Relaxed structures from a DFT study of the step OH* + CF3COOH → O2CCF3* + H2O on hydroxylated monoclinic HfO2(-111), with 2.3 terminal OH and 2.3 bridging OH per nm²

They can include metastable forms, forms that only their symmetry keeps from distorting, and reference structures, such as a clean host or a free molecule. Many lattices were held, and may come from another functional. Learned potentials proposed many of the starting structures, and made any amorphous part.

A slab (2 C, 3 F, 11 H, 36 Hf and 79 O atoms), relaxed in r2SCAN+rVV10 with the first 45 atoms held:
131
Lattice="11.8704 0 0 -4.9449 11.0328 0 0 0 24" pbc="T T F"
H 5.751 0.775 4.754
H 0.148 4.439 4.75
H 6.411 8.122 4.751
O 6.536 0.742 5.306
O 0.933 4.409 5.303
O 7.196 8.091 5.304
H 7.313 2.317 5.539
H 1.708 5.995 5.537
H -3.897 9.674 5.537
O 7.827 3.063 5.944
O 2.221 6.74 5.943
O -3.384 10.418 5.944
O 10.59 0.437 6.467
O 4.985 4.115 6.467
O -0.62 7.793 6.467
O 4.18 0.523 6.641
O -1.425 4.201 6.641
O 4.84 7.878 6.641
Hf 9.5 2.307 7.013
Hf 3.895 5.984 7.013
Hf -1.71 9.662 7.013
O 1.743 1.992 7.059
O 8.008 5.67 7.058
O 2.403 9.348 7.057
Hf 6.26 0.164 7.235
Hf 3.756 2.563 7.218
Hf 0.655 3.841 7.234
Hf -1.849 6.241 7.217
Hf 6.92 7.519 7.234
Hf 4.416 9.918 7.217
O 8.253 0.694 7.278
O 2.648 4.372 7.278
O -2.957 8.05 7.277
Hf 0.508 0.409 7.537
Hf 6.774 4.087 7.537
Hf 1.168 7.764 7.537
O 5.817 2.116 7.938
O 0.213 5.793 7.937
O 6.478 9.47 7.937
O -0.556 2.245 8.128
O 5.71 5.923 8.128
O 0.104 9.6 8.128
O 8.502 3.201 8.478
O 2.897 6.879 8.478
O -2.708 10.556 8.478
O 3.706 2.771 9.183
O -1.904 6.455 9.184
O 4.36 10.128 9.19
O 6.622 0.147 9.545
O 1.007 3.835 9.524
O 7.271 7.515 9.546
O 0.206 0.298 9.693
O 6.473 3.974 9.69
O 0.863 7.656 9.688
Hf 5.501 1.977 10.045
Hf -0.115 5.657 10.041
Hf 6.132 9.346 10.064
O 4.227 0.415 10.344
Hf -0.269 2.284 10.287
O -1.39 4.093 10.332
Hf 5.997 5.961 10.291
Hf 0.393 9.638 10.297
O 9.633 1.676 10.45
O 4.021 5.364 10.427
O 4.879 7.762 10.358
O -1.59 9.04 10.428
Hf 8.513 3.487 10.499
Hf 2.9 7.173 10.502
Hf -2.691 10.864 10.489
Hf 2.756 3.803 10.723
Hf -2.848 7.469 10.731
Hf 8.378 0.1 10.77
O 1.772 1.813 11.077
O 8.035 5.474 11.091
O 2.417 9.149 11.111
O 1.623 5.628 11.249
O 7.243 1.942 11.266
O -3.966 9.313 11.271
O 4.547 3.002 11.59
O -1.069 6.675 11.6
O 5.183 10.298 11.634
O -0.255 2.627 12.3
O 5.998 6.228 12.328
O 0.362 9.893 12.332
O -2.37 10.909 12.635
O 8.804 3.546 12.66
O 3.187 7.189 12.657
O 2.434 3.676 12.82
O -3.2 7.342 12.839
O 3.082 11.004 12.871
Hf 1.476 1.719 13.217
Hf 7.741 5.352 13.233
Hf 2.121 9.037 13.259
Hf -3.62 9.343 13.439
O 0.231 0.139 13.493
O 5.588 1.394 13.499
Hf 7.59 1.93 13.549
O -0.019 5.094 13.518
Hf 4.492 3.217 13.554
Hf 1.976 5.612 13.553
Hf -1.128 6.902 13.565
O 6.299 8.729 13.578
O 6.506 3.768 13.727
Hf 5.148 10.577 13.671
Hf -1.261 3.483 13.78
Hf 4.987 7.151 13.779
O 0.886 7.46 13.754
Hf -0.604 10.835 13.802
O 9.663 1.602 14.121
O 4.058 5.256 14.149
O -1.633 8.928 14.144
O 3.256 1.671 14.311
O -2.36 5.354 14.327
O 3.902 8.957 14.304
O 0.417 2.696 14.827
O 1.067 10.066 14.847
O 6.652 6.313 14.862
H 0.936 3.436 15.244
H 1.587 10.813 15.253
O 7.321 1.324 15.472
O 1.71 4.992 15.472
H 7.161 6.793 15.523
O -3.927 9.553 15.595
O 5.857 10.417 15.785
H 8.105 1.264 16.026
H 2.498 4.956 16.021
C 6.937 9.987 16.223
C 7.088 9.9 17.759
F 7.041 8.597 18.116
F -3.607 10.396 18.157
F 6.116 10.54 18.404

A slab (2 C, 3 F, 11 H, 36 Hf and 79 O atoms), relaxed in rev-vdW-DF2 with the first 45 atoms held:
131
Lattice="11.8704 0 0 -4.9449 11.0328 0 0 0 24" pbc="T T F"
H 5.751 0.775 4.754
H 0.148 4.439 4.75
H 6.411 8.122 4.751
O 6.536 0.742 5.306
O 0.933 4.409 5.303
O 7.196 8.091 5.304
H 7.313 2.317 5.539
H 1.708 5.995 5.537
H -3.897 9.674 5.537
O 7.827 3.063 5.944
O 2.221 6.74 5.943
O -3.384 10.418 5.944
O 10.59 0.437 6.467
O 4.985 4.115 6.467
O -0.62 7.793 6.467
O 4.18 0.523 6.641
O -1.425 4.201 6.641
O 4.84 7.878 6.641
Hf 9.5 2.307 7.013
Hf 3.895 5.984 7.013
Hf -1.71 9.662 7.013
O 1.743 1.992 7.059
O 8.008 5.67 7.058
O 2.403 9.348 7.057
Hf 6.26 0.164 7.235
Hf 3.756 2.563 7.218
Hf 0.655 3.841 7.234
Hf -1.849 6.241 7.217
Hf 6.92 7.519 7.234
Hf 4.416 9.918 7.217
O 8.253 0.694 7.278
O 2.648 4.372 7.278
O -2.957 8.05 7.277
Hf 0.508 0.409 7.537
Hf 6.774 4.087 7.537
Hf 1.168 7.764 7.537
O 5.817 2.116 7.938
O 0.213 5.793 7.937
O 6.478 9.47 7.937
O -0.556 2.245 8.128
O 5.71 5.923 8.128
O 0.104 9.6 8.128
O 8.502 3.201 8.478
O 2.897 6.879 8.478
O -2.708 10.556 8.478
O 3.702 2.771 9.197
O -1.908 6.455 9.197
O 4.356 10.128 9.204
O 1.011 3.836 9.537
O 6.626 0.148 9.56
O 7.275 7.517 9.56
O 0.206 0.294 9.709
O 6.473 3.97 9.706
O 0.863 7.652 9.703
Hf 5.502 1.976 10.059
Hf -0.115 5.656 10.055
Hf 6.131 9.345 10.08
Hf -0.265 2.285 10.31
O -1.393 4.092 10.35
Hf 6 5.961 10.315
Hf 0.396 9.638 10.321
O 4.223 0.414 10.363
O 4.022 5.358 10.444
O 4.875 7.76 10.375
O -1.591 9.036 10.445
O 9.634 1.67 10.468
Hf 8.507 3.48 10.517
Hf 2.894 7.166 10.521
Hf -2.697 10.857 10.507
Hf 8.377 0.094 10.803
Hf 2.755 3.798 10.755
Hf -2.849 7.464 10.762
O 1.771 1.81 11.108
O 8.033 5.47 11.123
O 2.415 9.145 11.143
O 7.239 1.935 11.303
O 1.618 5.621 11.285
O -3.971 9.306 11.309
O 4.551 2.995 11.626
O -1.065 6.669 11.636
O 5.185 10.287 11.671
O -0.262 2.623 12.336
O 5.991 6.225 12.367
O 0.355 9.887 12.37
O 8.807 3.541 12.695
O 3.192 7.182 12.693
O -2.366 10.904 12.67
O 2.434 3.67 12.866
O -3.201 7.334 12.883
O 3.081 10.995 12.917
Hf 1.477 1.712 13.262
Hf 7.742 5.344 13.278
Hf 2.121 9.028 13.305
O 0.227 0.134 13.541
O 5.59 1.384 13.547
Hf -3.619 9.339 13.492
Hf 7.592 1.925 13.606
Hf 4.49 3.204 13.602
O -0.017 5.084 13.565
Hf 1.978 5.606 13.612
Hf -1.13 6.891 13.612
O 6.3 8.721 13.636
Hf 5.143 10.564 13.722
Hf -1.261 3.471 13.839
O 6.505 3.763 13.784
Hf 4.987 7.138 13.841
O 0.885 7.453 13.812
Hf -0.605 10.821 13.863
O 9.661 1.593 14.185
O 4.056 5.246 14.218
O -1.634 8.919 14.208
O 3.254 1.659 14.376
O -2.363 5.343 14.392
O 3.897 8.943 14.373
O 0.42 2.684 14.888
O 6.656 6.299 14.928
O 1.071 10.055 14.91
H 0.944 3.436 15.312
H 1.596 10.814 15.322
O 7.314 1.312 15.539
O 1.7 4.979 15.54
H 7.174 6.781 15.595
O -3.919 9.562 15.662
O 5.85 10.426 15.85
H 8.101 1.255 16.107
H 2.492 4.943 16.102
C 6.94 10.004 16.294
C 7.095 9.943 17.839
F 7.053 8.635 18.22
F -3.592 10.455 18.231
F 6.113 10.595 18.478

A slab (2 C, 3 F, 11 H, 36 Hf and 79 O atoms), relaxed in PBEsol with the first 45 atoms held:
131
Lattice="11.8704 0 0 -4.9449 11.0328 0 0 0 24" pbc="T T F"
H 5.751 0.775 4.754
H 0.148 4.439 4.75
H 6.411 8.122 4.751
O 6.536 0.742 5.306
O 0.933 4.409 5.303
O 7.196 8.091 5.304
H 7.313 2.317 5.539
H 1.708 5.995 5.537
H -3.897 9.674 5.537
O 7.827 3.063 5.944
O 2.221 6.74 5.943
O -3.384 10.418 5.944
O 10.59 0.437 6.467
O 4.985 4.115 6.467
O -0.62 7.793 6.467
O 4.18 0.523 6.641
O -1.425 4.201 6.641
O 4.84 7.878 6.641
Hf 9.5 2.307 7.013
Hf 3.895 5.984 7.013
Hf -1.71 9.662 7.013
O 1.743 1.992 7.059
O 8.008 5.67 7.058
O 2.403 9.348 7.057
Hf 6.26 0.164 7.235
Hf 3.756 2.563 7.218
Hf 0.655 3.841 7.234
Hf -1.849 6.241 7.217
Hf 6.92 7.519 7.234
Hf 4.416 9.918 7.217
O 8.253 0.694 7.278
O 2.648 4.372 7.278
O -2.957 8.05 7.277
Hf 0.508 0.409 7.537
Hf 6.774 4.087 7.537
Hf 1.168 7.764 7.537
O 5.817 2.116 7.938
O 0.213 5.793 7.937
O 6.478 9.47 7.937
O -0.556 2.245 8.128
O 5.71 5.923 8.128
O 0.104 9.6 8.128
O 8.502 3.201 8.478
O 2.897 6.879 8.478
O -2.708 10.556 8.478
O 3.708 2.774 9.183
O -1.903 6.461 9.185
O 4.362 10.131 9.19
O 6.623 0.151 9.547
O 1.007 3.84 9.524
O 7.271 7.519 9.548
O 0.209 0.298 9.691
O 6.477 3.974 9.689
O 0.866 7.656 9.686
Hf 5.501 1.973 10.039
Hf -0.118 5.655 10.036
Hf 6.132 9.343 10.061
O 4.224 0.416 10.337
Hf -0.264 2.288 10.287
O -1.393 4.094 10.324
Hf 6 5.965 10.292
Hf 0.397 9.643 10.297
O 4.023 5.367 10.434
O 4.876 7.762 10.351
O -1.588 9.044 10.436
O 9.636 1.679 10.457
Hf 8.509 3.487 10.501
Hf 2.896 7.174 10.504
Hf -2.696 10.864 10.493
Hf 2.758 3.807 10.726
Hf -2.848 7.476 10.74
Hf 8.382 0.102 10.775
O 1.767 1.816 11.08
O 8.031 5.475 11.096
O 2.412 9.151 11.116
O 7.243 1.94 11.272
O 1.621 5.628 11.255
O -3.967 9.313 11.277
O 4.548 2.999 11.586
O -1.07 6.672 11.599
O 5.186 10.292 11.634
O -0.258 2.639 12.299
O 5.998 6.237 12.329
O 0.362 9.906 12.331
O -2.373 10.913 12.64
O 8.803 3.548 12.662
O 3.186 7.192 12.66
O 2.439 3.681 12.816
O -3.199 7.346 12.845
O 3.089 11.006 12.869
Hf 1.473 1.726 13.223
Hf 7.742 5.35 13.234
Hf 2.116 9.042 13.266
O 0.229 0.143 13.501
O 5.592 1.404 13.509
Hf 7.595 1.934 13.543
Hf 4.491 3.215 13.549
O -0.019 5.104 13.531
Hf 1.978 5.617 13.545
Hf -3.615 9.352 13.451
Hf -1.131 6.901 13.563
O 6.305 8.731 13.598
O 6.507 3.768 13.736
Hf 5.147 10.573 13.673
Hf -1.254 3.483 13.79
Hf 4.988 7.151 13.784
O 0.886 7.462 13.763
Hf -0.597 10.836 13.809
O 9.659 1.607 14.135
O -1.631 8.933 14.15
O 4.052 5.26 14.161
O 3.261 1.677 14.306
O -2.359 5.356 14.326
O 3.904 8.959 14.303
O 0.429 2.72 14.818
O 1.079 10.086 14.84
O 6.646 6.302 14.864
H 0.965 3.506 15.212
H 1.615 10.879 15.222
O 7.314 1.248 15.452
O 1.707 4.916 15.45
H 7.164 6.813 15.508
O -3.922 9.569 15.61
O 5.848 10.427 15.788
H 8.117 1.166 15.996
H 2.522 4.848 15.976
C 6.936 10.01 16.235
C 7.085 9.959 17.779
F 7.053 8.663 18.172
F -3.614 10.483 18.169
F 6.099 10.607 18.403
